Relaxed structures from a DFT study of the intrinsic stacking fault on (111) in a random zinc-blende In0.5Ga0.5P alloy

They can include metastable forms and reference structures, such as a clean host or a free molecule. Learned potentials proposed many of the starting structures, and made any amorphous part.

The alloy (36 Ga, 36 In and 72 P atoms), relaxed in r2SCAN:
144
Lattice="12.0444 -6.9538 0 0 13.9077 0 0 -2.318 19.6927" pbc="T T T"
In 10.02 -5.809 0.342
Ga 4.102 -2.297 0.358
In 7.975 -2.32 0.376
Ga 2.122 1.176 0.382
Ga 6.006 1.158 0.405
In 0.04 4.628 0.382
Ga 4.039 4.625 0.446
Ga 7.93 4.612 0.432
In 12.043 4.631 0.416
Ga 6.001 8.052 0.427
In 9.941 1.211 0.477
In 2.047 8.101 0.465
P 4.213 -2.279 2.73
P 2.053 1.191 2.745
P 6.155 1.103 2.797
P 7.866 4.537 2.82
P 3.956 4.782 2.839
P 6.036 7.986 2.8
P 10.051 -5.814 2.853
P 8.111 -2.21 2.93
P 12.022 4.468 2.947
P 0.002 4.818 2.929
P 9.989 1.179 3.03
P 1.859 8.106 2.992
In 2.074 -1.197 3.607
Ga 6.112 -1.135 3.601
In 4.108 2.365 3.644
In 8.02 -4.629 3.728
Ga 8.005 2.315 3.689
In 0.019 2.4 3.673
In 9.941 5.713 3.701
Ga 5.973 5.765 3.664
Ga 1.995 5.87 3.716
In 4.02 9.256 3.655
Ga 10.065 -1.096 3.755
Ga 11.958 2.264 3.785
P 6.058 -1.203 5.962
P 2.016 -1.174 6.137
P 10.156 -1.212 6.141
P 7.985 2.426 6.081
P 5.994 5.809 6.108
P 2.033 5.955 6.099
P 11.971 -4.559 6.196
P 11.87 2.274 6.166
P 4.145 2.423 6.183
P 9.858 5.709 6.23
P 4.04 9.168 6.177
P 8.153 -4.747 6.258
In 11.956 -6.971 6.925
In 8.055 0.014 6.925
Ga 6.078 3.55 6.948
Ga 0.029 6.969 6.916
Ga 4.039 6.951 6.935
In 6.079 -3.516 7.014
Ga 10.033 -3.462 6.971
In 4.086 0.016 6.975
Ga 9.934 3.464 6.955
In 2.025 3.574 6.972
Ga 7.951 6.896 6.996
In 1.962 10.351 7.018
P 9.91 -3.392 9.344
P 6.127 3.389 9.344
P 9.903 3.539 9.34
P 0.144 7.05 9.296
P 4.039 7.062 9.34
P 12.002 -6.939 9.424
P 7.86 6.875 9.381
P 4.165 -0.099 9.509
P 7.933 -0.095 9.477
P 2.023 3.502 9.485
P 6.045 -3.516 9.554
P 2.128 10.38 9.56
Ga 7.988 -2.346 10.247
Ga 6.061 1.147 10.239
In 10.043 1.148 10.175
Ga 7.967 4.634 10.207
In 4.115 4.682 10.24
Ga 2.082 8.095 10.236
Ga 5.993 8.094 10.225
In 9.92 -5.779 10.265
Ga 4.1 -2.364 10.264
In 11.988 -2.25 10.283
In 2.053 1.105 10.262
In 12.024 4.614 10.281
P 8.117 -2.393 12.627
P 4.074 -2.321 12.612
P 6.043 1.305 12.627
P 7.948 4.719 12.629
P 6.019 7.983 12.632
P 10.193 1.139 12.702
P 2.04 7.937 12.661
P 9.981 -5.782 12.83
P 11.907 -2.267 12.84
P 1.867 1.115 12.777
P 4.101 4.678 12.783
P 12.029 4.786 12.816
In 8.078 -0.002 13.511
Ga 6.054 3.534 13.456
Ga 4.071 6.929 13.497
Ga 7.989 6.96 13.516
In 2.038 10.386 13.493
Ga 11.972 -6.885 13.604
In 6.06 -3.554 13.561
Ga 9.982 -3.495 13.562
In 4.011 0.024 13.562
In 1.988 3.495 13.574
In 9.992 3.506 13.555
Ga 0.02 6.951 13.552
P 6.048 3.412 15.823
P 9.863 -3.516 15.95
P 11.974 0.09 15.943
P 4.157 7.016 15.884
P 8.012 7.058 15.934
P 12.004 -6.801 15.995
P 2.17 10.517 16.027
P 6.016 -3.471 16.132
P 3.917 -0.089 16.108
P 8.102 -0.099 16.064
P 2.001 3.358 16.105
P 10.042 3.369 16.084
Ga 9.987 -5.751 16.726
Ga 7.99 -2.343 16.829
In 11.953 -2.32 16.758
Ga 9.998 1.124 16.836
In 4.068 4.638 16.803
In 7.996 4.656 16.821
In 2.069 8.13 16.811
Ga 6.051 8.131 16.819
In 0.05 11.641 16.811
Ga 4.069 -2.319 16.908
Ga 1.995 1.116 16.872
In 6.014 1.108 16.881
P 10.018 -5.776 19.097
P 7.898 -2.258 19.196
P 9.898 1.255 19.222
P 5.933 7.983 19.222
P 4.066 -2.324 19.303
P 12.001 -2.255 19.27
P 0.161 -2.235 19.334
P 2.147 1.105 19.266
P 4.115 4.542 19.349
P 2.149 8.169 19.337
P 5.984 1.135 19.43
P 7.899 4.55 19.354

The alloy (36 Ga, 36 In and 72 P atoms), relaxed in r2SCAN:
144
Lattice="12.0444 -6.9538 0 0 13.9077 0 2.0074 1.159 19.6948" pbc="T T T"
In 10.013 8.094 0.333
Ga 4.095 -2.299 0.355
In 7.973 -2.324 0.376
Ga 2.122 1.184 0.381
Ga 6.011 1.156 0.404
In 0.049 4.626 0.39
Ga 7.934 4.613 0.432
In 12.048 4.631 0.411
Ga 6.003 8.046 0.422
In 9.943 1.207 0.474
Ga 4.039 4.623 0.456
In 2.05 8.108 0.464
P 2.051 1.196 2.743
P 4.205 11.626 2.729
P 6.157 1.099 2.793
P 7.869 4.538 2.824
P 3.954 4.777 2.849
P 6.038 7.98 2.794
P 10.039 8.087 2.845
P 8.107 -2.212 2.932
P 12.05 -2.141 2.935
P 12.022 4.467 2.944
P 9.989 1.177 3.026
P 1.86 8.107 2.988
Ga 6.105 -1.137 3.599
In 4.111 2.356 3.649
In 4.026 9.25 3.648
In 2.069 12.717 3.604
In 12.05 -4.564 3.667
Ga 10.067 -1.098 3.747
Ga 8.005 2.314 3.684
In 9.945 5.713 3.712
Ga 5.971 5.763 3.668
Ga 1.997 5.875 3.72
In 8.017 9.278 3.733
Ga 11.959 2.262 3.781
P 6.05 -1.193 5.962
P 10.164 -1.208 6.13
P 7.985 2.428 6.074
P 5.989 5.812 6.115
P 2.036 5.967 6.102
P 2.008 12.747 6.134
P 11.955 -4.565 6.19
P 11.877 2.276 6.161
P 4.15 2.41 6.187
P 9.867 5.717 6.245
P 4.055 9.164 6.168
P 8.148 9.171 6.264
In 8.063 0.011 6.905
Ga 12.073 0.02 6.923
Ga 9.936 3.46 6.942
In 2.017 3.57 6.919
Ga 6.078 3.55 6.948
Ga 10.029 -3.449 6.971
In 4.076 0.002 7.005
Ga 7.948 6.901 6.993
In 11.962 6.945 6.971
Ga 4.037 6.957 6.961
In 1.98 10.356 6.981
In 6.074 10.408 7.021
P 9.911 -3.37 9.346
P 12.18 0.102 9.307
P 6.125 3.387 9.345
P 9.902 3.52 9.321
P 2.006 3.498 9.419
P 7.851 6.882 9.374
P 4.026 7.074 9.379
P 4.149 -0.121 9.549
P 7.942 -0.111 9.45
P 12.019 6.973 9.482
P 2.152 10.387 9.513
P 6.035 10.412 9.561
Ga 6.075 1.123 10.194
In 10.028 1.138 10.196
Ga 7.979 4.633 10.182
In 12.043 4.572 10.222
In 4.08 4.661 10.207
Ga 2.05 8.138 10.246
Ga 5.995 8.123 10.23
In 9.908 8.151 10.241
Ga 7.982 -2.343 10.267
In 12.009 -2.254 10.283
In 2.072 1.153 10.311
Ga 4.085 11.519 10.344
P 6.092 1.174 12.557
P 8.046 4.766 12.585
P 6.084 8.138 12.634
P 8.04 -2.438 12.662
P 10.129 1.081 12.731
P 3.89 4.598 12.734
P 12.171 4.6 12.741
P 1.888 8.138 12.675
P 4.043 11.434 12.734
P 11.998 -2.306 12.843
P 2.008 1.318 12.839
P 9.935 8.214 12.795
Ga 8.009 6.995 13.44
In 4.072 -0.013 13.512
In 6.02 3.504 13.546
In 3.993 6.98 13.527
Ga 2.016 10.388 13.517
Ga 6.082 10.376 13.467
Ga 10.001 -3.441 13.579
In 8.044 -0.068 13.582
Ga 12.032 -0.018 13.553
In 10.058 3.481 13.553
Ga 1.955 3.56 13.601
In 12.018 6.978 13.578
P 8.026 6.879 15.811
P 11.894 -0.034 15.945
P 1.931 10.497 15.918
P 6.175 10.468 15.864
P 10.03 -3.356 15.978
P 4.188 0.084 16.042
P 1.978 3.635 15.994
P 8.016 0.005 16.148
P 5.921 3.383 16.096
P 10.096 3.387 16.096
P 4.008 6.838 16.065
P 12.062 6.842 16.105
Ga 12.013 -2.262 16.742
Ga 8.051 -2.303 16.828
Ga 10.004 1.13 16.824
In 2.066 1.215 16.817
Ga 12.012 4.593 16.839
In 1.93 8.106 16.771
In 6.064 8.107 16.812
In 9.993 8.122 16.797
In 4.078 11.587 16.778
Ga 6.077 1.161 16.925
Ga 4.008 4.601 16.86
In 8.002 4.588 16.896
P 12.033 -2.295 19.11
P 9.909 1.213 19.194
P 11.912 4.728 19.226
P 7.934 11.457 19.228
P 2.17 1.247 19.34
P 6.074 1.157 19.314
P 4.16 4.589 19.258
P 9.901 8.021 19.338
P 1.971 8.173 19.278
P 4.156 11.645 19.315
P 7.991 4.612 19.441
P 6.119 8.015 19.355

The alloy (36 Ga, 36 In and 72 P atoms), relaxed in r2SCAN:
144
Lattice="12.0444 -6.9538 0 0 13.9077 0 -2.0074 1.159 19.6922" pbc="T T T"
Ga 4.098 -2.301 0.349
In 10.012 8.105 0.348
In 7.975 -2.321 0.374
Ga 2.116 1.183 0.38
Ga 6.01 1.162 0.397
In 0.036 4.631 0.394
Ga 7.927 4.618 0.436
Ga 6.007 8.048 0.426
In 0.003 11.591 0.415
In 9.947 1.212 0.475
Ga 4.039 4.62 0.456
In 2.039 8.104 0.462
P 4.212 -2.282 2.723
P 2.049 1.195 2.744
P 6.16 1.099 2.787
P 7.869 4.538 2.826
P 6.04 7.978 2.798
P 8.117 -2.215 2.928
P 0.003 4.811 2.94
P 3.955 4.777 2.851
P 10.047 8.092 2.858
P -0.022 11.423 2.946
P 9.993 1.179 3.026
P 1.862 8.105 2.987
In 2.073 -1.192 3.6
Ga 6.115 -1.139 3.588
In 4.113 2.356 3.642
In 4.027 9.253 3.646
Ga 8.006 2.313 3.684
In 0.013 2.391 3.691
In 9.943 5.715 3.713
Ga 5.974 5.76 3.673
Ga 1.993 5.874 3.724
In 8.015 9.276 3.734
Ga 10.069 -1.094 3.753
Ga -0.081 9.216 3.776
P 6.065 -1.2 5.949
P 2.008 -1.154 6.129
P 10.162 -1.205 6.137
P 7.984 2.425 6.074
P 5.99 5.805 6.119
P 2.025 5.971 6.11
P -0.089 2.388 6.218
P 4.149 2.412 6.179
P 9.855 5.714 6.246
P -0.164 9.232 6.153
P 4.049 9.173 6.168
P 8.14 9.161 6.263
In 8.064 0.013 6.917
Ga 9.943 3.454 6.928
In 2.027 3.575 6.935
Ga 0.02 6.988 6.944
Ga 4.039 6.958 6.936
In 6.076 -3.5 7.024
Ga 10.011 -3.45 6.965
In 4.093 0.001 6.972
Ga 6.076 3.541 6.958
Ga 7.941 6.897 7.016
In 1.973 10.368 6.985
In -0.091 13.884 6.976
P 9.879 -3.369 9.333
P 9.926 3.511 9.299
P 0.125 7.083 9.338
P 4.041 7.074 9.338
P 6.132 3.371 9.36
P 2.039 3.501 9.439
P 7.849 6.877 9.409
P 4.183 -0.13 9.505
P 7.95 -0.105 9.465
P 2.145 10.403 9.517
P -0.032 13.894 9.489
P 6.045 10.416 9.566
In 2.095 1.114 10.226
Ga 6.079 1.106 10.231
Ga 8.012 4.601 10.162
In -0.05 4.688 10.204
In 4.114 4.688 10.225
Ga 2.094 8.142 10.213
Ga 5.976 8.132 10.24
In 9.919 8.159 10.238
Ga 7.973 -2.323 10.306
In 10.005 1.164 10.261
In -0.014 11.504 10.295
Ga 4.091 11.53 10.318
P 6.113 1.098 12.618
P 8.179 4.607 12.551
P 2.086 8.132 12.629
P 7.993 -2.312 12.721
P 2.073 1.151 12.732
P -0.151 4.603 12.732
P 5.933 8.185 12.652
P 4.02 11.466 12.697
P 10.014 -5.627 12.783
P 9.92 1.199 12.821
P 4.05 4.771 12.761
P 0.011 11.413 12.84
Ga 7.986 -0.031 13.51
In 6.114 3.477 13.527
Ga 10.007 3.463 13.549
Ga 4.021 7.025 13.46
In 7.992 6.954 13.509
Ga 2.068 10.358 13.5
Ga 6.01 10.436 13.502
In 0.005 13.889 13.545
Ga 9.959 -3.394 13.581
In 4.08 -0.069 13.61
In 1.976 3.515 13.588
In 0.003 6.974 13.556
P 4.02 6.915 15.826
P 6.026 -3.37 15.923
P 7.854 -0.051 15.912
P 9.927 3.561 15.941
P 2.155 10.47 15.888
P 9.996 -3.32 15.977
P 8.034 6.828 16.049
P 0.146 0.092 16.069
P 1.894 3.398 16.129
P 6.103 3.377 16.076
P -0.001 6.84 16.089
P 4.013 0.003 16.167
Ga 7.988 -2.271 16.723
In 9.936 1.146 16.74
In 10.062 -5.737 16.813
Ga 4.053 -2.314 16.816
Ga 5.995 1.128 16.832
In 2.051 8.114 16.838
In 5.998 8.132 16.799
In 0.047 11.592 16.784
Ga 2.056 1.163 16.922
Ga -0.022 4.602 16.877
In 4.004 4.598 16.865
Ga 7.981 4.603 16.858
P 8.013 -2.295 19.094
P 5.898 1.219 19.197
P 7.89 4.74 19.236
P 3.927 11.454 19.221
P 2.057 1.156 19.311
P 9.991 1.217 19.256
P -1.858 1.251 19.336
P 0.132 4.59 19.27
P 5.894 8.027 19.339
P 0.138 11.643 19.319
P 3.978 4.617 19.422
P 2.103 8.016 19.371

The alloy (36 Ga, 36 In and 72 P atoms), relaxed in r2SCAN:
144
Lattice="12.0444 -6.9538 0 0 13.9077 0 2.0074 1.159 19.6923" pbc="T T T"
Ga 4.109 -2.296 0.367
In 7.983 -2.309 0.39
Ga 6.015 1.148 0.407
Ga 2.126 1.185 0.36
In 0.071 4.633 0.382
Ga 7.919 4.611 0.433
In 12.032 4.623 0.41
Ga 6.003 8.051 0.401
In 10.016 8.092 0.374
In 9.947 1.198 0.455
Ga 4.045 4.634 0.468
In 2.063 8.112 0.487
P 2.052 1.199 2.724
P 4.213 11.632 2.738
P 6.16 1.094 2.796
P 7.864 4.54 2.824
P 6.035 7.982 2.778
P 8.112 -2.206 2.942
P 12.06 -2.138 2.933
P 12.015 4.467 2.944
P 3.958 4.785 2.855
P 10.048 8.086 2.88
P 9.994 1.176 3.01
P 1.868 8.109 3.009
Ga 6.111 -1.136 3.617
In 4.109 2.358 3.636
In 2.066 12.72 3.59
In 12.066 -4.558 3.679
Ga 10.075 -1.094 3.748
Ga 8.009 2.311 3.673
In 9.94 5.706 3.726
Ga 5.974 5.77 3.67
Ga 2 5.874 3.735
In 4.036 9.258 3.655
In 8.009 9.278 3.729
Ga 11.957 2.263 3.779
P 6.053 -1.198 5.981
P 10.166 -1.206 6.131
P 7.982 2.42 6.059
P 5.988 5.816 6.114
P 2.036 5.964 6.119
P 2 12.75 6.119
P 11.967 -4.565 6.204
P 11.868 2.276 6.16
P 4.139 2.412 6.173
P 4.061 9.176 6.174
P 9.857 5.708 6.258
P 8.142 9.167 6.26
In 8.066 0.014 6.917
Ga 12.074 0.026 6.93
Ga 9.922 3.449 6.949
Ga 6.074 3.545 6.922
Ga 10.027 -3.454 6.953
In 4.067 0.007 6.988
In 2.025 3.57 6.961
Ga 7.943 6.902 7.006
In 11.956 6.938 6.971
Ga 4.041 6.968 6.955
In 1.973 10.361 6.97
In 6.082 10.404 7.053
P 9.908 -3.377 9.32
P 12.187 0.114 9.316
P 6.12 3.38 9.308
P 9.88 3.502 9.329
P 7.851 6.885 9.393
P 4.04 7.096 9.367
P 4.136 -0.107 9.528
P 7.949 -0.093 9.467
P 2.029 3.499 9.472
P 12.013 6.951 9.483
P 2.151 10.4 9.5
P 6.056 10.416 9.601
In 11.994 -2.254 10.246
Ga 6.055 1.128 10.179
In 10.04 1.133 10.239
In 12.022 4.545 10.214
Ga 7.952 4.626 10.171
In 4.121 4.692 10.188
Ga 2.071 8.152 10.233
In 9.919 8.15 10.237
Ga 8.011 -2.322 10.272
In 2.054 1.13 10.322
Ga 6 8.12 10.268
Ga 4.088 11.542 10.308
P 6.023 1.151 12.533
P 7.901 4.692 12.564
P 2.01 8.204 12.649
P 8.173 -2.362 12.655
P 11.965 4.461 12.728
P 4.124 4.738 12.707
P 6.042 8.127 12.68
P 4.028 11.484 12.668
P 11.954 -2.341 12.787
P 10.157 1.042 12.784
P 1.872 1.221 12.846
P 9.996 8.24 12.784
Ga 4.032 9.238 13.421
In 6.091 -1.187 13.496
In 8.051 2.312 13.5
Ga 12.047 2.261 13.549
In 9.975 5.802 13.5
Ga 6.032 5.853 13.481
Ga 8.007 9.323 13.492
Ga 11.965 -4.574 13.566
Ga 10.048 -1.204 13.598
In 4.049 2.358 13.562
In 2.011 5.819 13.552
In 1.949 12.674 13.562
P 3.989 9.266 15.802
P 12.04 -4.503 15.944
P 11.897 2.342 15.949
P 5.955 5.729 15.877
P 7.998 9.435 15.88
P 10.051 -1.154 16.013
P 8.032 2.19 16.048
P 10.062 5.74 16.028
P 6.152 -1.066 16.054
P 4.199 2.336 16.101
P 2.037 5.644 16.092
P 1.876 12.666 16.096
Ga 8.064 -2.28 16.819
Ga 12.03 -2.291 16.777
Ga 10.006 1.127 16.774
In 2.037 1.196 16.815
Ga 4.077 4.602 16.834
Ga 11.957 4.589 16.831
In 1.953 8.102 16.751
In 6.017 8.107 16.773
In 10.003 8.152 16.8
In 4.067 11.592 16.81
Ga 6.102 1.151 16.905
In 7.987 4.578 16.894
P 12.041 -2.301 19.149
P 9.906 1.216 19.163
P 4.192 4.6 19.245
P 11.883 4.729 19.223
P 7.952 11.47 19.228
P 6.082 1.149 19.305
P 2.16 1.242 19.343
P 6.112 8.014 19.33
P 9.913 8.026 19.345
P 1.996 8.184 19.266
P 4.162 11.651 19.347
P 7.978 4.601 19.446

The alloy (36 Ga, 36 In and 72 P atoms), relaxed in r2SCAN:
144
Lattice="12.0444 -6.9538 0 0 13.9077 0 -2.0074 1.159 19.6933" pbc="T T T"
Ga 4.099 -2.291 0.356
In 7.99 -2.328 0.392
Ga 2.11 1.183 0.362
Ga 5.997 1.158 0.41
In 9.955 1.206 0.449
In 0.065 4.627 0.403
Ga 4.043 4.623 0.442
Ga 7.915 4.62 0.449
Ga 6.014 8.048 0.416
In 10.016 8.084 0.356
In -0.022 11.59 0.409
In 2.046 8.111 0.487
P 4.212 -2.273 2.729
P 2.043 1.196 2.723
P 6.15 1.098 2.798
P 7.86 4.541 2.833
P 3.954 4.78 2.841
P 6.043 7.978 2.789
P 8.115 -2.211 2.944
P 0.012 4.815 2.946
P 10.046 8.081 2.865
P -0.035 11.424 2.944
P 9.994 1.178 3.008
P 1.862 8.11 3.008
In 2.064 -1.19 3.587
Ga 6.112 -1.137 3.609
In 4.101 2.359 3.635
In 4.034 9.258 3.646
Ga 8.006 2.31 3.675
In 0.014 2.391 3.68
In 9.935 5.708 3.729
Ga 5.968 5.765 3.673
Ga 2.002 5.875 3.732
In 8.016 9.275 3.732
Ga 10.073 -1.091 3.753
Ga -0.091 9.219 3.782
P 6.061 -1.2 5.974
P 2.003 -1.156 6.115
P 10.167 -1.205 6.138
P 7.986 2.42 6.065
P 5.99 5.812 6.117
P 2.039 5.968 6.116
P -0.076 2.388 6.206
P 4.142 2.411 6.169
P -0.175 9.23 6.162
P 4.06 9.174 6.169
P 9.853 5.705 6.261
P 8.148 9.164 6.26
In 8.067 0.014 6.924
Ga 6.074 3.541 6.928
Ga 0.03 6.98 6.937
In 6.084 -3.507 7.042
Ga 10.027 -3.455 6.959
In 4.075 0.005 6.977
Ga 9.928 3.448 6.958
In 2.031 3.575 6.95
Ga 7.944 6.905 7.011
Ga 4.046 6.965 6.953
In 1.973 10.365 6.966
In -0.092 13.888 6.961
P 9.899 -3.381 9.326
P 6.118 3.376 9.316
P 9.892 3.503 9.342
P 0.139 7.068 9.325
P 7.852 6.893 9.4
P 4.047 7.089 9.363
P 4.141 -0.109 9.515
P 7.946 -0.094 9.475
P 2.04 3.507 9.457
P 2.139 10.406 9.495
P -0.044 13.903 9.47
P 6.053 -3.495 9.589
Ga 6.054 1.123 10.194
Ga 7.957 4.627 10.155
In -0.048 4.687 10.229
In 4.127 4.691 10.214
Ga 2.086 8.154 10.211
Ga 8 -2.324 10.278
In 2.049 1.128 10.267
In 10.034 1.132 10.261
Ga 5.996 8.124 10.275
In 9.923 8.152 10.261
In -0.02 11.514 10.251
Ga 4.086 11.538 10.285
P 7.912 4.699 12.536
P 6.02 1.139 12.554
P 2.045 8.209 12.615
P 4.033 11.483 12.639
P 8.157 -2.367 12.662
P 4.132 4.733 12.741
P 6.039 8.135 12.694
P 10.014 -5.67 12.816
P 10.153 1.043 12.812
P 1.866 1.214 12.778
P -0.079 4.584 12.766
P -0.054 11.444 12.776
Ga 4.034 9.267 13.449
Ga 8.013 -4.591 13.505
In 6.067 -1.203 13.528
In 4.011 2.328 13.549
In 8.031 2.342 13.507
In 1.993 5.833 13.515
In 9.958 5.798 13.537
Ga 6.059 5.856 13.476
Ga 0.051 9.204 13.494
Ga 10.062 -1.241 13.569
Ga -0.035 2.362 13.588
In 2.007 12.71 13.571
P 8.015 -4.493 15.895
P 6.082 5.756 15.87
P -0.004 9.256 15.859
P 4.001 9.421 15.851
P 10.047 -1.315 15.966
P 0.154 2.344 15.981
P 1.921 5.729 16.042
P 2.142 -1.082 16.108
P 6.047 -1.137 16.099
P 4.03 2.181 16.083
P 7.859 2.37 16.059
P 9.891 5.721 16.074
In 9.978 1.125 16.73
In 10.058 -5.745 16.778
Ga 4.062 -2.299 16.836
Ga 8.029 -2.293 16.763
Ga 0.01 4.582 16.828
Ga 7.927 4.631 16.838
In 2.03 8.128 16.83
In 6 8.134 16.763
In 0.032 11.599 16.822
Ga 5.986 1.134 16.854
Ga 2.059 1.166 16.876
In 4.028 4.589 16.867
P 8.04 -2.308 19.137
P 5.882 1.213 19.22
P 0.15 4.587 19.24
P 7.854 4.747 19.227
P 3.934 11.459 19.242
P -1.857 1.243 19.311
P 2.048 1.162 19.288
P 10.021 1.21 19.254
P 5.897 8.018 19.317
P 3.98 4.607 19.429
P 2.1 8.026 19.37
P 0.13 11.652 19.356

The alloy (36 Ga, 36 In and 72 P atoms), relaxed in r2SCAN:
144
Lattice="12.0444 -6.9538 0 0 13.9077 0 0 -2.318 19.69" pbc="T T T"
Ga 2.125 1.171 0.35
In 10.024 -5.807 0.352
Ga 4.113 -2.288 0.365
In 7.973 -2.309 0.382
Ga 6.009 1.141 0.405
In 9.943 1.209 0.447
In 0.055 4.631 0.418
Ga 7.93 4.604 0.442
In 12.026 4.622 0.433
Ga 6.006 8.067 0.423
Ga 4.042 4.626 0.465
In 2.049 8.126 0.456
P 4.217 -2.277 2.735
P 2.056 1.192 2.717
P 6.156 1.091 2.796
P 7.869 4.534 2.83
P 6.041 7.991 2.795
P 10.055 -5.819 2.865
P 8.112 -2.207 2.937
P 3.958 4.781 2.855
P 9.99 1.178 3.007
P 12.013 4.464 2.959
P 0.014 4.813 2.958
P 1.861 8.112 2.989
In 2.07 -1.19 3.588
Ga 6.113 -1.137 3.616
In 4.108 2.356 3.639
In 8.022 -4.628 3.73
Ga 8.007 2.308 3.681
In 0.027 2.386 3.685
In 9.938 5.713 3.724
Ga 5.975 5.769 3.667
Ga 2.003 5.881 3.73
In 4.027 9.256 3.653
Ga 10.071 -1.091 3.751
Ga 11.954 2.256 3.784
P 6.057 -1.195 5.976
P 2.002 -1.153 6.116
P 10.166 -1.201 6.137
P 7.984 2.419 6.07
P 5.989 5.816 6.115
P 2.041 5.972 6.115
P 11.973 -4.567 6.212
P 11.865 2.271 6.164
P 4.14 2.415 6.177
P 4.055 9.179 6.173
P 8.15 -4.739 6.26
P 9.852 5.71 6.255
In 8.065 0.012 6.928
Ga 6.075 3.544 6.93
Ga 0.035 6.975 6.941
In 11.951 -6.977 6.967
In 6.084 -3.504 7.034
Ga 10.032 -3.451 6.954
In 4.072 0.007 6.983
Ga 9.926 3.454 6.955
In 2.027 3.581 6.963
Ga 7.941 6.905 7.006
Ga 4.044 6.97 6.957
In 1.965 10.366 6.963
P 9.907 -3.376 9.32
P 6.124 3.373 9.319
P 9.889 3.509 9.339
P 0.154 7.051 9.33
P 7.845 6.887 9.393
P 4.044 7.092 9.37
P 11.995 -6.972 9.477
P 4.138 -0.116 9.521
P 7.944 -0.105 9.479
P 2.034 3.509 9.474
P 2.132 10.404 9.49
P 6.051 -3.494 9.578
In 9.911 -5.753 10.232
Ga 6.052 1.119 10.196
In 10.044 1.13 10.214
Ga 7.955 4.63 10.174
In 4.133 4.691 10.207
Ga 2.084 8.163 10.23
Ga 4.079 -2.382 10.279
Ga 8.002 -2.34 10.277
In 11.99 -2.272 10.277
In 2.042 1.123 10.265
In 12.022 4.547 10.27
Ga 5.997 8.131 10.265
P 4.019 -2.445 12.63
P 6.017 1.14 12.556
P 7.911 4.709 12.564
P 2.043 8.23 12.645
P 8.154 -2.392 12.663
P 4.145 4.74 12.731
P 6.046 8.153 12.68
P 9.989 -5.662 12.776
P 11.942 -2.371 12.827
P 10.167 1.042 12.75
P 1.85 1.208 12.776
P 11.988 4.47 12.799
In 6.058 -1.224 13.478
In 3.997 2.335 13.524
In 8.067 2.318 13.459
In 2.007 5.842 13.492
In 9.976 5.827 13.523
Ga 6.052 5.899 13.478
Ga 0.021 9.184 13.542
Ga 4.06 9.259 13.485
Ga 8.011 -4.61 13.552
Ga 11.971 -4.633 13.589
In 2.008 -1.206 13.568
Ga 10.013 -1.198 13.563
P 11.931 2.234 15.931
P 6.035 5.956 15.869
P 4.14 9.352 15.91
P 8.037 -4.609 15.98
P 6.027 -1.288 16.029
P 9.862 -1.121 15.953
P 0.008 2.169 15.981
P 8.063 2.278 15.998
P 1.986 5.804 16.008
P 2.183 -1.143 16.102
P 3.937 2.247 16.051
P 10.036 5.922 16.054
Ga 10.018 -5.744 16.763
In 11.949 -2.352 16.755
Ga 7.986 -2.345 16.781
Ga 9.971 1.136 16.783
In 4.058 4.653 16.832
In 7.997 4.664 16.842
In 2.059 8.179 16.81
Ga 6.051 8.162 16.769
In 0.044 11.586 16.805
Ga 4.095 -2.349 16.851
Ga 2.022 1.118 16.856
In 6.012 1.084 16.912
P 10.032 -5.761 19.138
P 7.895 -2.258 19.165
P 9.889 1.261 19.189
P 5.934 8.001 19.196
P 0.154 -2.254 19.334
P 4.077 -2.335 19.27
P 12.014 -2.264 19.271
P 2.154 1.117 19.261
P 2.15 8.205 19.344
P 4.116 4.546 19.375
P 7.9 4.545 19.374
P 5.982 1.119 19.458
